Relaxed point defects in Hf3ZrC2 (R-3m)

Each is one defect in a periodic cell, named by the atoms that it adds and removes. Nearby atoms may have rearranged, and its site needn't be the most stable one. Unless it was free, the lattice is the bulk crystal's, which may come from another functional.

Be in place of one C atom (BeC15Hf24Zr8), relaxed in r2SCAN:
48
Lattice="0 7.6133 5.2797 6.5933 -3.8066 5.2797 6.5933 3.8066 -5.2797" pbc="T T T"
Hf 1.758 1.015 -1.279
Hf 11.429 1.015 -1.279
Zr 6.593 3.807 -1.321
Hf 6.593 9.39 -1.279
Hf 4.941 0.956 -1.226
Hf 8.246 0.956 -1.226
Hf 3.299 3.801 -1.226
Hf 9.888 3.801 -1.226
Hf 4.951 6.663 -1.226
Hf 8.236 6.663 -1.226
Be 0 0 0
C 3.333 0 0
C 6.593 0 0
C 9.853 0 0
C 1.667 2.887 0
C 4.955 2.861 0.001
C 8.232 2.861 0.001
C 3.297 5.71 0
C 6.593 5.698 0.001
C 4.927 8.533 0
Hf 6.593 1.922 1.231
Hf 4.961 4.749 1.231
Hf 8.225 4.749 1.231
Zr 3.294 1.902 1.289
Zr 9.893 1.902 1.289
Zr 6.593 7.617 1.289
Zr 6.593 -0.004 3.991
Hf 4.961 2.864 4.048
Hf 8.225 2.864 4.048
Zr 3.294 5.712 3.991
Hf 6.593 5.691 4.048
Zr 9.893 5.712 3.991
C 4.927 -0.92 5.28
C 3.297 1.903 5.28
C 6.593 1.915 5.279
C 1.667 4.727 5.28
C 4.955 4.753 5.279
C 8.232 4.753 5.279
Hf 4.951 0.951 6.506
Hf 8.236 0.951 6.506
Hf 3.299 3.812 6.506
Hf 9.888 3.812 6.506
Hf 4.941 6.657 6.506
Hf 8.246 6.657 6.506
Hf 6.593 -1.777 6.559
Zr 6.593 3.807 6.6
Hf 1.758 6.598 6.559
Hf 11.429 6.598 6.559
